Relaxed surfaces of HfAuPd2 (I4/mmm)

Miller indices refer to the conventional cell with roughly a = 4.0 Å, c = 8.1 Å. A slab's termination, or an adsorbate's site, needn't be the most stable one. Unless it was free, the lattice is the bulk crystal's, which may come from another functional.

A (112) slab (4 Au, 4 Hf and 8 Pd atoms), relaxed in RPBE:
16
Lattice="5.0247 0 0 0 5.806 0 0 0 22.1084" pbc="T T F"
Au 1.696 0 7.332
Pd 4.247 1.428 7.525
Pd 4.247 4.378 7.525
Hf 1.728 2.903 7.684
Hf 0.014 0 9.754
Pd 2.482 1.45 9.882
Au 4.97 2.903 9.895
Pd 2.482 4.356 9.882
Au 3.402 0 12.214
Pd 0.865 1.453 12.227
Pd 0.865 4.353 12.227
Hf 3.333 2.903 12.354
Hf 1.619 0 14.425
Pd 4.125 1.475 14.584
Pd 4.125 4.331 14.584
Au 1.652 2.903 14.777

A (112) slab with C added as an adsorbate (4 Au, 1 C, 4 Hf and 8 Pd atoms), relaxed in RPBE with the first 8 atoms held:
17
Lattice="5.0247 0 0 0 5.806 0 0 0 22.1084" pbc="T T F"
Au 1.696 0 6.082
Pd 4.247 1.428 6.275
Pd 4.247 4.378 6.275
Hf 1.728 2.903 6.434
Hf 0.014 0 8.504
Pd 2.482 1.45 8.632
Au 4.97 2.903 8.645
Pd 2.482 4.356 8.632
Au 3.368 0 10.998
Pd 0.839 1.459 10.956
Hf 3.308 2.903 11.05
Pd 0.839 4.347 10.956
Hf 1.559 0 13.274
Pd 4.281 1.509 13.421
Au 1.71 2.903 13.449
Pd 4.281 4.297 13.421
C 3.405 0 14.322

A (112) slab (4 Au, 4 Hf and 8 Pd atoms), relaxed in RPBE with the first 8 atoms held:
16
Lattice="5.0247 0 0 0 5.806 0 0 0 22.1084" pbc="T T F"
Au 1.696 0 6.082
Pd 4.247 1.428 6.275
Pd 4.247 4.378 6.275
Hf 1.728 2.903 6.434
Hf 0.014 0 8.504
Pd 2.482 1.45 8.632
Au 4.97 2.903 8.645
Pd 2.482 4.356 8.632
Au 3.353 0 10.95
Pd 0.815 1.467 10.973
Pd 0.815 4.339 10.973
Hf 3.356 2.903 11.129
Hf 0.085 0 13.145
Pd 2.594 1.47 13.368
Pd 2.594 4.336 13.368
Au 0.044 2.903 13.527

A (112) slab with O added as an adsorbate (4 Au, 4 Hf, 1 O and 8 Pd atoms), relaxed in RPBE with the first 8 atoms held:
17
Lattice="5.0247 0 0 0 5.806 0 0 0 22.1084" pbc="T T F"
Au 1.696 0 6.082
Pd 4.247 1.428 6.275
Pd 4.247 4.378 6.275
Hf 1.728 2.903 6.434
Hf 0.014 0 8.504
Pd 2.482 1.45 8.632
Au 4.97 2.903 8.645
Pd 2.482 4.356 8.632
Au 3.365 0 10.953
Pd 0.799 1.438 10.954
Pd 0.799 4.368 10.954
Hf 3.316 2.903 11.1
Pd 4.044 1.472 13.294
Pd 4.046 4.333 13.291
Hf 1.568 0 13.401
Au 1.586 2.904 13.36
O 0.362 0.011 14.797

A (112) slab with O added as an adsorbate (4 Au, 4 Hf, 1 O and 8 Pd atoms), relaxed in RPBE with the first 8 atoms held:
17
Lattice="5.0247 0 0 0 5.806 0 0 0 22.1084" pbc="T T F"
Au 1.696 0 6.082
Pd 4.247 1.428 6.275
Pd 4.247 4.378 6.275
Hf 1.728 2.903 6.434
Hf 0.014 0 8.504
Pd 2.482 1.45 8.632
Au 4.97 2.903 8.645
Pd 2.482 4.356 8.632
Pd 0.811 4.384 10.911
Au 3.363 0.043 10.958
Pd 0.829 1.493 10.996
Hf 3.327 2.937 11.071
Hf 1.649 0.073 13.323
Pd 4.186 1.513 13.335
Pd 4.137 4.386 13.251
Au 1.62 3.081 13.472
O 2.417 1.068 14.722
